Relaxed structures from a DFT study of these cases:
- an antiparallel bilayer of HfSe2 in AbC AcB stacking; under a vertical pressure of 4 GPa, sites lettered from the bottom, anions in capitals
- an antiparallel bilayer of HfSe2 midway between AbC AcB and AbC BaC stacking; under a vertical pressure of 4 GPa, sites lettered from the bottom, anions in capitals
- an antiparallel bilayer of HfSe2 in AbC CbA stacking; under a vertical pressure of 4 GPa, sites lettered from the bottom, anions in capitals
- an antiparallel bilayer of HfSe2 sliding from AbC AcB to AbC BaC stacking; under a vertical pressure of 4 GPa, sites lettered from the bottom, anions in capitals
- an antiparallel bilayer of HfSe2 with its upper layer shifted 1/6 of the cell's long diagonal from AbC CbA stacking; under a vertical pressure of 4 GPa, sites lettered from the bottom, anions in capitals
- an antiparallel bilayer of HfSe2 with its upper layer shifted 5/12 of the cell's long diagonal from AbC CbA stacking; under a vertical pressure of 4 GPa, sites lettered from the bottom, anions in capitals

They can include metastable forms, forms that only their symmetry keeps from distorting, and reference structures, such as a clean host or a free molecule. Many lattices were held, and may come from another functional.

A free-standing sheet (2 Hf and 4 Se atoms), relaxed in r2SCAN+rVV10 under a vertical pressure of 4 GPa:
6
Lattice="3.2462 -1.8742 0 3.2462 1.8742 0 0 0 24" pbc="T T F"
Se 0 0 7.288
Hf 2.164 0 8.822
Se 4.328 0 10.356
Se 4.328 0 13.644
Hf 2.164 0 15.178
Se 0 0 16.712

A free-standing sheet (2 Hf and 4 Se atoms), relaxed in r2SCAN+rVV10 with the layers' lateral shift held under a vertical pressure of 4 GPa:
6
Lattice="3.2462 -1.8742 0 3.2462 1.8742 0 0 0 24" pbc="T T F"
Se 0.004 0 7.394
Hf 2.171 0 8.927
Se 4.317 0 10.463
Se 5.423 0 13.537
Hf 3.237 0 15.073
Se 1.079 0 16.606

A free-standing sheet (2 Hf and 4 Se atoms), relaxed in r2SCAN+rVV10 under a vertical pressure of 4 GPa:
6
Lattice="3.2462 -1.8742 0 3.2462 1.8742 0 0 0 24" pbc="T T F"
Se 0 0 7.521
Hf 2.164 0 9.053
Se 4.328 0 10.592
Se 0 0 13.408
Hf 4.328 0 14.947
Se 2.164 0 16.478

A free-standing sheet (2 Hf and 4 Se atoms), relaxed in r2SCAN+rVV10 with the layers' lateral shift held under a vertical pressure of 4 GPa:
6
Lattice="3.2462 -1.8742 0 3.2462 1.8742 0 0 0 24" pbc="T T F"
Se 6.49 0 7.502
Hf 2.164 0 9.035
Se 4.331 0 10.573
Se 0.536 0 13.427
Hf 4.874 0 14.966
Se 2.705 0 16.497

A free-standing sheet (2 Hf and 4 Se atoms), relaxed in r2SCAN+rVV10 with the layers' lateral shift held under a vertical pressure of 4 GPa:
6
Lattice="3.2462 -1.8742 0 3.2462 1.8742 0 0 0 24" pbc="T T F"
Se 6.491 0 7.484
Hf 2.167 0 9.017
Se 4.327 0 10.555
Se 1.081 0 13.445
Hf 5.413 0 14.983
Se 3.245 0 16.516

A free-standing sheet (2 Hf and 4 Se atoms), relaxed in rev-vdW-DF2 under a vertical pressure of 4 GPa:
6
Lattice="3.2338 -1.867 0 3.2338 1.867 0 0 0 24" pbc="T T F"
Se 0 0 7.277
Hf 2.156 0 8.833
Se 4.312 0 10.388
Se 4.312 0 13.612
Hf 2.156 0 15.167
Se 0 0 16.723

A free-standing sheet (2 Hf and 4 Se atoms), relaxed in rev-vdW-DF2 with the layers' lateral shift held under a vertical pressure of 4 GPa:
6
Lattice="3.2338 -1.867 0 3.2338 1.867 0 0 0 24" pbc="T T F"
Se 0.003 0 7.381
Hf 2.164 0 8.936
Se 4.3 0 10.495
Se 5.404 0 13.505
Hf 3.222 0 15.064
Se 1.075 0 16.619

A free-standing sheet (2 Hf and 4 Se atoms), relaxed in rev-vdW-DF2 under a vertical pressure of 4 GPa:
6
Lattice="3.2338 -1.867 0 3.2338 1.867 0 0 0 24" pbc="T T F"
Se 0 0 7.508
Hf 2.156 0 9.063
Se 4.312 0 10.626
Se 0 0 13.374
Hf 4.312 0 14.938
Se 2.156 0 16.491

A free-standing sheet (2 Hf and 4 Se atoms), relaxed in rev-vdW-DF2 with the layers' lateral shift held under a vertical pressure of 4 GPa:
6
Lattice="3.2338 -1.867 0 3.2338 1.867 0 0 0 24" pbc="T T F"
Se 6.465 0 7.487
Hf 2.156 0 9.042
Se 4.314 0 10.605
Se 0.533 0 13.395
Hf 4.858 0 14.959
Se 2.694 0 16.512

A free-standing sheet (2 Hf and 4 Se atoms), relaxed in rev-vdW-DF2 with the layers' lateral shift held under a vertical pressure of 4 GPa:
6
Lattice="3.2338 -1.867 0 3.2338 1.867 0 0 0 24" pbc="T T F"
Se 6.466 0 7.471
Hf 2.16 0 9.025
Se 4.309 0 10.588
Se 1.075 0 13.412
Hf 5.394 0 14.975
Se 3.232 0 16.529

A free-standing sheet (2 Hf and 4 Se atoms), relaxed in optB86b-vdW under a vertical pressure of 4 GPa:
6
Lattice="3.229 -1.8642 0 3.229 1.8642 0 0 0 24" pbc="T T F"
Se 0 0 7.271
Hf 2.153 0 8.83
Se 4.305 0 10.388
Se 4.305 0 13.612
Hf 2.153 0 15.17
Se 0 0 16.729

A free-standing sheet (2 Hf and 4 Se atoms), relaxed in optB86b-vdW with the layers' lateral shift held under a vertical pressure of 4 GPa:
6
Lattice="3.229 -1.8642 0 3.229 1.8642 0 0 0 24" pbc="T T F"
Se 0.004 0 7.375
Hf 2.16 0 8.933
Se 4.294 0 10.494
Se 5.396 0 13.506
Hf 3.218 0 15.067
Se 1.074 0 16.625

A free-standing sheet (2 Hf and 4 Se atoms), relaxed in optB86b-vdW under a vertical pressure of 4 GPa:
6
Lattice="3.229 -1.8642 0 3.229 1.8642 0 0 0 24" pbc="T T F"
Se 0 0 7.503
Hf 2.153 0 9.06
Se 4.305 0 10.625
Se 0 0 13.375
Hf 4.305 0 14.941
Se 2.153 0 16.497

A free-standing sheet (2 Hf and 4 Se atoms), relaxed in optB86b-vdW with the layers' lateral shift held under a vertical pressure of 4 GPa:
6
Lattice="3.229 -1.8642 0 3.229 1.8642 0 0 0 24" pbc="T T F"
Se 6.455 0 7.482
Hf 2.153 0 9.039
Se 4.307 0 10.604
Se 0.532 0 13.396
Hf 4.85 0 14.962
Se 2.69 0 16.518

A free-standing sheet (2 Hf and 4 Se atoms), relaxed in optB86b-vdW with the layers' lateral shift held under a vertical pressure of 4 GPa:
6
Lattice="3.229 -1.8642 0 3.229 1.8642 0 0 0 24" pbc="T T F"
Se 6.456 0 7.465
Hf 2.157 0 9.022
Se 4.303 0 10.587
Se 1.074 0 13.413
Hf 5.386 0 14.978
Se 3.227 0 16.535

A free-standing sheet (2 Hf and 4 Se atoms), relaxed in LDA under a vertical pressure of 4 GPa:
6
Lattice="3.182 -1.8371 0 3.182 1.8371 0 0 0 24" pbc="T T F"
Se 0 0 7.349
Hf 2.121 0 8.892
Se 4.243 0 10.435
Se 4.243 0 13.565
Hf 2.121 0 15.108
Se 0 0 16.651

A free-standing sheet (2 Hf and 4 Se atoms), relaxed in LDA with the layers' lateral shift held under a vertical pressure of 4 GPa:
6
Lattice="3.182 -1.8371 0 3.182 1.8371 0 0 0 24" pbc="T T F"
Se 0.002 0 7.449
Hf 2.128 0 8.992
Se 4.234 0 10.538
Se 5.315 0 13.462
Hf 3.172 0 15.009
Se 1.059 0 16.551

A free-standing sheet (2 Hf and 4 Se atoms), relaxed in LDA under a vertical pressure of 4 GPa:
6
Lattice="3.182 -1.8371 0 3.182 1.8371 0 0 0 24" pbc="T T F"
Se 0 0 7.576
Hf 2.121 0 9.117
Se 4.243 0 10.669
Se 0 0 13.331
Hf 4.243 0 14.885
Se 2.121 0 16.423

A free-standing sheet (2 Hf and 4 Se atoms), relaxed in LDA with the layers' lateral shift held under a vertical pressure of 4 GPa:
6
Lattice="3.182 -1.8371 0 3.182 1.8371 0 0 0 24" pbc="T T F"
Se 6.361 0 7.555
Hf 2.123 0 9.096
Se 4.244 0 10.648
Se 0.524 0 13.352
Hf 4.78 0 14.905
Se 2.651 0 16.444

A free-standing sheet (2 Hf and 4 Se atoms), relaxed in LDA with the layers' lateral shift held under a vertical pressure of 4 GPa:
6
Lattice="3.182 -1.8371 0 3.182 1.8371 0 0 0 24" pbc="T T F"
Se 6.361 0 7.538
Hf 2.127 0 9.079
Se 4.24 0 10.631
Se 1.058 0 13.369
Hf 5.309 0 14.921
Se 3.179 0 16.462

A free-standing sheet (2 Hf and 4 Se atoms), relaxed in r2SCAN+rVV10 with the layers' lateral shift held under a vertical pressure of 4 GPa:
6
Lattice="3.2462 -1.8742 0 3.2462 1.8742 0 0 0 24" pbc="T T F"
Se 3.245 1.871 7.444
Hf 2.166 -0.007 8.976
Se 4.327 0.01 10.514
Se 1.081 0.458 13.486
Hf 5.413 0.475 15.024
Se 3.245 0.472 16.556
